Relaxed crystal structures

K2SnTe5 (I4/mcm), relaxed in r2SCAN:
{"group": "I4/mcm", "cell": {"a": 9.262, "c": 15.567}, "sites": [["K", "8f", 0, 0, 0.1263], ["Sn", "4b", 0, 0.5, 0.25], ["Te", "4d", 0, 0.5, 0], ["Te", "16l", 0.1655, 0.6655, 0.1389]]}

K2PdTe (Cmcm), relaxed in r2SCAN:
{"group": "Cmcm", "cell": {"a": 10.213, "b": 7.796, "c": 6.293}, "sites": [["K", "8g", 0.1706, 0.6698, 0.25], ["Pd", "4a", 0, 0, 0], ["Te", "4c", 0, 0.2694, 0.25]]}

Na2PdTe (P63/mmc), relaxed in r2SCAN:
{"group": "P6_3/mmc", "cell": {"a": 4.765, "c": 9.534}, "sites": [["Na", "4f", "1/3", "2/3", 0.5883], ["Pd", "2b", 0, 0, 0.25], ["Te", "2c", "1/3", "2/3", 0.25]]}

Na2PdTe (Cmcm), relaxed in r2SCAN:
{"group": "Cmcm", "cell": {"a": 9.066, "b": 7.322, "c": 5.867}, "sites": [["Na", "8g", 0.1754, 0.6732, 0.25], ["Pd", "4a", 0, 0, 0], ["Te", "4c", 0, 0.2937, 0.25]]}

KBaTe4 (P4/nbm), relaxed in r2SCAN:
{"group": "P4/nbm", "origin": 1, "cell": {"a": 6.942, "c": 9.823}, "sites": [["Ba", "2a", 0, 0, 0], ["K", "2b", 0, 0, 0.5], ["Te", "8m", 0.1413, 0.6413, 0.2438]]}

KBaTe4 (I422), relaxed in r2SCAN:
{"group": "I422", "cell": {"a": 6.931, "c": 9.729}, "sites": [["Ba", "2a", 0, 0, 0], ["K", "2b", 0, 0, 0.5], ["Te", "8j", 0.1415, 0.6415, 0.25]]}

KSrTe4 (P4/nbm), relaxed in r2SCAN:
{"group": "P4/nbm", "origin": 1, "cell": {"a": 6.836, "c": 9.555}, "sites": [["Sr", "2a", 0, 0, 0], ["K", "2b", 0, 0, 0.5], ["Te", "8m", 0.144, 0.644, 0.2326]]}

RbSrTe4 (P4/nbm), relaxed in r2SCAN:
{"group": "P4/nbm", "origin": 1, "cell": {"a": 6.863, "c": 9.894}, "sites": [["Sr", "2a", 0, 0, 0], ["Rb", "2b", 0, 0, 0.5], ["Te", "8m", 0.1432, 0.6432, 0.2236]]}

K3Te7 (Cmmm), relaxed in r2SCAN:
{"group": "Cmmm", "cell": {"a": 4.373, "b": 31.778, "c": 5.689}, "sites": [["K", "2d", 0, 0, 0.5], ["K", "4j", 0, 0.1492, 0.5], ["Te", "2b", 0.5, 0, 0], ["Te", "4i", 0, 0.0727, 0], ["Te", "4i", 0, 0.2166, 0], ["Te", "4i", 0, 0.3555, 0]]}

K3Te7 (Cmmm), relaxed in PBEsol:
{"group": "Cmmm", "cell": {"a": 4.343, "b": 31.262, "c": 5.646}, "sites": [["K", "2d", 0, 0, 0.5], ["K", "4j", 0, 0.149, 0.5], ["Te", "2b", 0.5, 0, 0], ["Te", "4i", 0, 0.0726, 0], ["Te", "4i", 0, 0.2163, 0], ["Te", "4i", 0, 0.3554, 0]]}

K3Te7 (C2/m), relaxed in r2SCAN:
{"group": "C2/m", "cell": {"a": 14.1, "b": 11.421, "c": 9.968, "beta": 98.2}, "sites": [["K", "4i", 0.0706, 0, 0.2143], ["K", "4i", 0.2302, 0, 0.6387], ["K", "4i", 0.3647, 0, 0.0954], ["Te", "4g", 0, 0.2497, 0], ["Te", "8j", 0.0707, 0.2447, 0.7078], ["Te", "8j", 0.1391, 0.2457, 0.4303], ["Te", "8j", 0.2135, 0.2516, 0.1399]]}

NaNbTe2 (P63/mmc), relaxed in PBEsol:
{"group": "P6_3/mmc", "cell": {"a": 3.749, "c": 16.221}, "sites": [["Na", "2a", 0, 0, 0], ["Nb", "2b", 0, 0, 0.25], ["Te", "4f", "1/3", "2/3", 0.1415]]}
